Relaxed structures from a DFT study of Sb on Si's site next to interstitial Cl in Si (Fd-3m)

They can include metastable forms, forms that only their symmetry keeps from distorting, and reference structures, such as a clean host or a free molecule. Many lattices were held, and may come from another functional. Learned potentials proposed many of the starting structures, and made any amorphous part.

A supercell with the defect (1 Cl, 1 Sb and 63 Si atoms), relaxed in r2SCAN:
65
Lattice="10.8884 0 0 0 0 10.8885 0 -10.8885 0" pbc="T T T"
Si 0.747 -10.169 0.72
Si 6.092 -10.196 0.713
Si 3.407 -7.48 0.686
Si 8.832 -7.464 0.688
Si 0.651 -4.788 0.719
Si 6.166 -4.759 0.678
Si 3.437 -2.027 0.723
Si 8.741 -2.021 0.845
Si 10.192 -8.863 2.021
Si 4.785 -3.414 2.033
Si 4.737 -8.838 2.065
Si 2.03 -6.146 2.052
Si 7.492 -6.106 2.06
Si 10.204 -3.389 2.07
Si 2.056 -0.689 2.07
Si 7.407 -0.657 2.132
Si 3.4 -10.215 3.429
Si 8.841 -10.209 3.426
Si 0.679 -7.553 3.364
Si 6.128 -7.487 3.411
Si 3.418 -4.784 3.38
Si 8.841 -4.767 3.419
Si 0.693 -2.054 3.418
Si 6.102 -2.068 3.407
Si 10.183 -6.233 4.668
Si 2.079 -3.416 4.736
Si 4.821 -0.677 4.721
Si 2.026 -8.858 4.773
Si 7.488 -8.844 4.781
Si 4.768 -6.131 4.772
Si 7.471 -3.391 4.756
Si 10.215 -0.69 4.767
Si 0.71 -4.941 5.943
Si 3.514 -2.039 6.043
Si 0.656 -10.203 6.141
Si 6.143 -10.228 6.131
Si 3.402 -7.51 6.125
Si 8.847 -7.505 6.144
Si 6.145 -4.776 6.13
Si 8.812 -2.031 6.099
Si 10.066 -3.679 7.158
Si 2.226 -0.556 7.32
Si 4.775 -8.857 7.469
Si 10.203 -8.846 7.53
Si 2.075 -6.126 7.478
Si 7.488 -6.132 7.496
Si 4.806 -3.408 7.494
Si 7.503 -0.657 7.525
Sb 1.476 -2.872 8.051
Si 0.698 -7.472 8.838
Si 6.078 -7.461 8.82
Si 8.851 -4.776 8.845
Si 3.432 -10.2 8.86
Si 8.692 -10.029 8.923
Si 3.491 -4.827 8.884
Si 6.147 -2.043 8.86
Cl 10.294 -1.54 9.007
Si 2.062 -8.826 10.189
Si 7.359 -8.729 10.248
Si 4.823 -6.143 10.24
Si 10.216 -6.127 10.201
Si 7.523 -3.369 10.221
Si 4.78 -0.686 10.215
Si 2.196 -3.546 10.377
Si 9.825 -0.29 10.622

A supercell with the defect (1 Cl, 1 Sb and 215 Si atoms), relaxed in PBEsol:
217
Lattice="16.3327 0 0 0 0 16.3327 0 -16.3327 0" pbc="T T T"
Si 6.127 -15.652 0.681
Si 11.522 -15.627 0.709
Si 3.404 -12.928 0.68
Si 8.824 -12.914 0.689
Si 14.273 -12.902 0.696
Si 0.681 -10.2 0.681
Si 6.117 -10.201 0.681
Si 11.565 -10.198 0.684
Si 3.398 -7.485 0.687
Si 8.851 -7.483 0.681
Si 14.294 -7.478 0.675
Si 0.65 -4.761 0.697
Si 6.145 -4.771 0.693
Si 11.577 -4.751 0.676
Si 3.439 -2.028 0.708
Si 8.843 -2.041 0.688
Si 0.717 -15.583 0.754
Si 14.102 -1.981 0.885
Si 4.762 -14.292 2.039
Si 2.037 -11.568 2.041
Si 7.469 -11.557 2.05
Si 4.753 -8.847 2.045
Si 10.208 -8.84 2.044
Si 15.651 -8.84 2.041
Si 2.027 -6.118 2.046
Si 12.932 -6.116 2.036
Si 10.202 -3.403 2.045
Si 15.634 -3.357 2.047
Si 7.483 -0.679 2.047
Si 10.172 -14.269 2.062
Si 15.629 -14.257 2.077
Si 12.92 -11.549 2.06
Si 7.495 -6.128 2.051
Si 4.782 -3.406 2.055
Si 2.041 -0.692 2.059
Si 12.773 -0.633 2.195
Si 3.407 -15.654 3.405
Si 8.825 -15.646 3.419
Si 14.268 -15.636 3.436
Si 0.673 -12.915 3.419
Si 6.114 -12.927 3.406
Si 11.558 -12.921 3.412
Si 3.399 -10.211 3.404
Si 8.844 -10.203 3.404
Si 14.288 -10.193 3.411
Si 0.68 -7.488 3.408
Si 6.123 -7.489 3.398
Si 11.571 -7.48 3.4
Si 3.4 -4.762 3.4
Si 8.852 -4.771 3.406
Si 14.286 -4.751 3.397
Si 0.674 -2.037 3.424
Si 6.137 -2.048 3.414
Si 11.476 -2.052 3.491
Si 2.039 -14.292 4.762
Si 7.471 -14.282 4.773
Si 12.916 -14.271 4.787
Si 4.759 -11.566 4.765
Si 10.201 -11.562 4.771
Si 15.643 -11.568 4.763
Si 2.043 -8.849 4.761
Si 7.485 -8.843 4.764
Si 12.926 -8.836 4.767
Si 4.766 -6.126 4.755
Si 10.213 -6.124 4.764
Si 15.649 -6.118 4.758
Si 2.045 -3.404 4.768
Si 7.497 -3.406 4.765
Si 12.923 -3.399 4.772
Si 4.77 -0.683 4.764
Si 10.157 -0.667 4.813
Si 15.643 -0.672 4.776
Si 6.121 -15.654 6.131
Si 0.68 -15.649 6.13
Si 11.561 -15.65 6.138
Si 3.4 -12.929 6.12
Si 8.843 -12.929 6.13
Si 14.285 -12.919 6.14
Si 0.686 -10.229 6.101
Si 6.126 -10.209 6.123
Si 11.568 -10.204 6.128
Si 3.409 -7.491 6.116
Si 8.849 -7.486 6.123
Si 14.289 -7.481 6.122
Si 0.681 -4.768 6.125
Si 6.133 -4.771 6.113
Si 11.568 -4.769 6.125
Si 3.408 -2.043 6.125
Si 8.833 -2.049 6.141
Si 14.287 -2.042 6.132
Si 15.646 -8.89 7.438
Si 4.758 -14.285 7.481
Si 10.205 -14.287 7.495
Si 15.651 -14.288 7.488
Si 2.044 -11.568 7.479
Si 7.485 -11.567 7.488
Si 12.925 -11.563 7.497
Si 4.768 -8.847 7.483
Si 10.209 -8.844 7.487
Si 2.049 -6.135 7.473
Si 7.491 -6.125 7.483
Si 12.927 -6.122 7.484
Si 4.781 -3.407 7.47
Si 10.207 -3.404 7.479
Si 15.653 -3.406 7.484
Si 2.047 -0.68 7.484
Si 7.504 -0.674 7.476
Si 12.928 -0.679 7.49
Si 3.403 -15.646 8.841
Si 0.682 -12.922 8.839
Si 6.126 -12.935 8.844
Si 3.411 -10.217 8.841
Si 8.85 -10.209 8.847
Si 0.693 -7.563 8.77
Si 6.131 -7.488 8.844
Si 11.574 -7.487 8.847
Si 3.419 -4.774 8.825
Si 8.858 -4.77 8.843
Si 14.285 -4.766 8.839
Si 0.695 -2.054 8.838
Si 6.175 -2.053 8.801
Si 11.561 -2.047 8.837
Si 8.854 -15.656 8.855
Si 14.293 -15.655 8.85
Si 11.57 -12.933 8.854
Si 14.291 -10.209 8.851
Si 15.626 -6.246 10.081
Si 4.862 -0.654 10.114
Si 2.036 -14.279 10.203
Si 7.496 -14.285 10.205
Si 12.933 -14.297 10.215
Si 4.769 -11.576 10.205
Si 10.212 -11.569 10.208
Si 15.653 -11.572 10.211
Si 2.05 -8.859 10.195
Si 7.491 -8.847 10.205
Si 12.929 -8.849 10.211
Si 4.773 -6.128 10.204
Si 10.218 -6.126 10.207
Si 2.071 -3.411 10.187
Si 7.503 -3.406 10.2
Si 12.921 -3.395 10.199
Si 10.22 -0.683 10.213
Si 15.663 -0.692 10.197
Si 0.703 -4.946 11.382
Si 3.533 -2.016 11.449
Si 14.277 -2.032 11.549
Si 11.587 -15.664 11.585
Si 0.654 -15.626 11.557
Si 6.143 -15.647 11.564
Si 3.403 -12.932 11.57
Si 8.854 -12.932 11.565
Si 14.287 -12.933 11.577
Si 0.683 -10.208 11.564
Si 6.135 -10.219 11.562
Si 11.569 -10.208 11.566
Si 3.42 -7.507 11.56
Si 8.856 -7.489 11.564
Si 14.287 -7.493 11.568
Si 6.146 -4.771 11.562
Si 11.576 -4.763 11.572
Si 8.855 -2.044 11.569
Si 15.519 -3.683 12.634
Si 2.231 -0.528 12.741
Si 4.781 -14.28 12.925
Si 10.208 -14.293 12.928
Si 2.046 -11.563 12.928
Si 7.498 -11.57 12.926
Si 12.925 -11.562 12.933
Si 4.782 -8.861 12.923
Si 10.207 -8.851 12.927
Si 15.656 -8.845 12.924
Si 2.074 -6.136 12.915
Si 7.501 -6.131 12.926
Si 12.922 -6.133 12.939
Si 4.784 -3.411 12.919
Si 10.215 -3.402 12.932
Si 7.495 -0.68 12.926
Si 15.643 -14.28 12.962
Si 12.948 -0.674 12.974
Sb 1.533 -2.877 13.441
Si 3.434 -15.628 14.305
Si 8.844 -15.647 14.292
Si 14.147 -15.483 14.34
Si 0.677 -12.909 14.296
Si 6.136 -12.921 14.287
Si 11.496 -12.864 14.286
Si 3.409 -10.205 14.29
Si 8.843 -10.203 14.287
Si 14.289 -10.2 14.29
Si 0.698 -7.486 14.275
Si 6.179 -7.536 14.281
Si 11.56 -7.494 14.29
Si 3.544 -4.888 14.314
Si 8.852 -4.765 14.291
Si 14.275 -4.775 14.296
Si 6.142 -2.054 14.282
Si 11.561 -2.033 14.306
Cl 15.769 -1.803 14.746
Si 2.04 -14.274 15.642
Si 4.767 -11.568 15.649
Si 2.047 -8.843 15.649
Si 15.663 -6.128 15.635
Si 4.784 -0.689 15.644
Si 7.484 -14.285 15.652
Si 12.806 -14.171 15.692
Si 15.644 -11.557 15.659
Si 10.172 -11.534 15.666
Si 7.509 -8.865 15.656
Si 12.929 -8.841 15.652
Si 4.87 -6.219 15.684
Si 10.214 -6.121 15.653
Si 7.494 -3.407 15.656
Si 12.94 -3.362 15.672
Si 10.198 -0.671 15.662
Si 2.247 -3.589 15.793
Si 15.219 -0.265 16.09

A supercell with the defect (1 Cl, 1 Sb and 215 Si atoms), relaxed in RPBE:
217
Lattice="16.3327 0 0 0 0 16.3327 0 -16.3327 0" pbc="T T T"
Si 6.126 -15.652 0.681
Si 11.521 -15.626 0.71
Si 3.403 -12.928 0.679
Si 8.823 -12.914 0.689
Si 14.271 -12.899 0.698
Si 0.68 -10.201 0.682
Si 6.117 -10.202 0.681
Si 11.563 -10.196 0.685
Si 3.399 -7.488 0.689
Si 8.85 -7.483 0.681
Si 14.294 -7.478 0.675
Si 0.652 -4.762 0.697
Si 6.144 -4.772 0.693
Si 11.575 -4.752 0.678
Si 3.437 -2.03 0.706
Si 8.842 -2.041 0.687
Si 0.711 -15.574 0.761
Si 14.103 -1.981 0.884
Si 4.761 -14.292 2.039
Si 2.037 -11.568 2.041
Si 7.469 -11.558 2.05
Si 4.754 -8.849 2.046
Si 10.206 -8.838 2.046
Si 15.651 -8.84 2.041
Si 2.027 -6.12 2.047
Si 12.932 -6.117 2.036
Si 10.201 -3.403 2.046
Si 15.634 -3.358 2.047
Si 7.482 -0.68 2.046
Si 10.17 -14.268 2.063
Si 15.627 -14.248 2.086
Si 12.916 -11.547 2.061
Si 7.494 -6.128 2.051
Si 4.781 -3.405 2.055
Si 2.039 -0.691 2.057
Si 12.775 -0.633 2.194
Si 3.405 -15.654 3.404
Si 8.824 -15.646 3.419
Si 14.267 -15.634 3.438
Si 0.673 -12.909 3.424
Si 6.114 -12.927 3.406
Si 11.556 -12.92 3.413
Si 3.4 -10.212 3.404
Si 8.843 -10.203 3.405
Si 14.287 -10.193 3.41
Si 0.679 -7.489 3.408
Si 6.123 -7.489 3.399
Si 11.57 -7.48 3.401
Si 3.4 -4.762 3.4
Si 8.851 -4.771 3.406
Si 14.287 -4.752 3.398
Si 0.673 -2.036 3.423
Si 6.137 -2.048 3.414
Si 11.477 -2.051 3.49
Si 2.038 -14.291 4.762
Si 7.47 -14.283 4.773
Si 12.914 -14.27 4.788
Si 4.759 -11.566 4.765
Si 10.199 -11.561 4.772
Si 15.641 -11.564 4.767
Si 2.042 -8.85 4.761
Si 7.484 -8.844 4.765
Si 12.925 -8.836 4.767
Si 4.766 -6.127 4.755
Si 10.212 -6.124 4.764
Si 15.65 -6.119 4.759
Si 2.044 -3.403 4.768
Si 7.497 -3.406 4.765
Si 12.922 -3.399 4.772
Si 4.769 -0.683 4.764
Si 10.158 -0.667 4.812
Si 15.642 -0.672 4.775
Si 6.12 -15.653 6.131
Si 0.68 -15.649 6.13
Si 11.56 -15.649 6.139
Si 3.4 -12.929 6.119
Si 8.842 -12.929 6.13
Si 14.285 -12.919 6.14
Si 0.686 -10.226 6.104
Si 6.126 -10.209 6.124
Si 11.568 -10.204 6.128
Si 3.409 -7.492 6.115
Si 8.849 -7.486 6.123
Si 14.289 -7.482 6.123
Si 0.681 -4.768 6.125
Si 6.133 -4.772 6.113
Si 11.568 -4.769 6.125
Si 3.408 -2.043 6.124
Si 8.833 -2.049 6.14
Si 14.286 -2.042 6.131
Si 15.646 -8.888 7.441
Si 4.758 -14.284 7.48
Si 10.205 -14.286 7.495
Si 15.65 -14.288 7.489
Si 2.044 -11.569 7.478
Si 7.484 -11.567 7.489
Si 12.924 -11.563 7.497
Si 4.768 -8.848 7.483
Si 10.209 -8.844 7.487
Si 2.049 -6.136 7.472
Si 7.491 -6.126 7.483
Si 12.926 -6.123 7.483
Si 4.781 -3.407 7.469
Si 10.208 -3.404 7.48
Si 15.653 -3.406 7.484
Si 2.047 -0.68 7.483
Si 7.504 -0.674 7.475
Si 12.928 -0.679 7.49
Si 3.403 -15.645 8.839
Si 0.681 -12.922 8.839
Si 6.125 -12.935 8.845
Si 3.411 -10.217 8.84
Si 8.85 -10.21 8.846
Si 0.692 -7.56 8.772
Si 6.132 -7.489 8.843
Si 11.574 -7.488 8.847
Si 3.421 -4.776 8.822
Si 8.858 -4.771 8.842
Si 14.285 -4.766 8.837
Si 0.695 -2.054 8.838
Si 6.175 -2.053 8.8
Si 11.561 -2.045 8.837
Si 8.853 -15.655 8.854
Si 14.294 -15.655 8.85
Si 11.57 -12.933 8.854
Si 14.291 -10.21 8.85
Si 15.625 -6.245 10.083
Si 4.863 -0.651 10.111
Si 2.035 -14.28 10.202
Si 7.495 -14.285 10.206
Si 12.933 -14.296 10.214
Si 4.768 -11.576 10.205
Si 10.212 -11.569 10.209
Si 15.652 -11.572 10.211
Si 2.05 -8.86 10.194
Si 7.492 -8.848 10.205
Si 12.929 -8.85 10.21
Si 4.775 -6.129 10.203
Si 10.218 -6.126 10.207
Si 2.072 -3.413 10.182
Si 7.504 -3.406 10.198
Si 12.92 -3.395 10.199
Si 10.219 -0.682 10.213
Si 15.663 -0.692 10.197
Si 0.702 -4.945 11.383
Si 3.538 -2.017 11.443
Si 14.277 -2.034 11.55
Si 11.584 -15.662 11.584
Si 0.655 -15.627 11.557
Si 6.143 -15.645 11.563
Si 3.402 -12.932 11.57
Si 8.853 -12.931 11.565
Si 14.288 -12.933 11.577
Si 0.683 -10.208 11.564
Si 6.135 -10.219 11.562
Si 11.569 -10.208 11.566
Si 3.422 -7.51 11.557
Si 8.857 -7.49 11.564
Si 14.287 -7.494 11.567
Si 6.151 -4.773 11.56
Si 11.575 -4.763 11.571
Si 8.854 -2.043 11.568
Si 15.523 -3.682 12.639
Si 2.236 -0.53 12.737
Si 4.781 -14.279 12.926
Si 10.207 -14.291 12.928
Si 2.045 -11.563 12.928
Si 7.498 -11.57 12.926
Si 12.925 -11.563 12.933
Si 4.783 -8.862 12.923
Si 10.208 -8.852 12.928
Si 15.656 -8.845 12.925
Si 2.076 -6.142 12.913
Si 7.503 -6.133 12.926
Si 12.921 -6.134 12.938
Si 4.788 -3.414 12.915
Si 10.214 -3.401 12.933
Si 7.494 -0.68 12.926
Si 15.643 -14.281 12.963
Si 12.946 -0.673 12.972
Sb 1.548 -2.887 13.432
Si 3.433 -15.629 14.304
Si 8.843 -15.647 14.292
Si 14.144 -15.482 14.341
Si 0.676 -12.91 14.296
Si 6.136 -12.921 14.287
Si 11.497 -12.864 14.287
Si 3.408 -10.206 14.289
Si 8.843 -10.203 14.287
Si 14.289 -10.2 14.29
Si 0.698 -7.487 14.275
Si 6.179 -7.537 14.281
Si 11.56 -7.494 14.291
Si 3.549 -4.895 14.313
Si 8.852 -4.765 14.292
Si 14.275 -4.777 14.296
Si 6.141 -2.054 14.281
Si 11.56 -2.033 14.305
Cl 15.805 -1.779 14.758
Si 2.038 -14.276 15.643
Si 4.767 -11.568 15.649
Si 2.047 -8.845 15.65
Si 15.663 -6.128 15.635
Si 4.782 -0.689 15.643
Si 7.483 -14.286 15.652
Si 12.805 -14.169 15.693
Si 15.644 -11.557 15.66
Si 10.172 -11.534 15.667
Si 7.509 -8.866 15.657
Si 12.929 -8.841 15.653
Si 4.87 -6.222 15.686
Si 10.214 -6.121 15.653
Si 7.492 -3.407 15.655
Si 12.938 -3.363 15.672
Si 10.197 -0.671 15.662
Si 2.252 -3.597 15.792
Si 15.216 -0.257 16.095
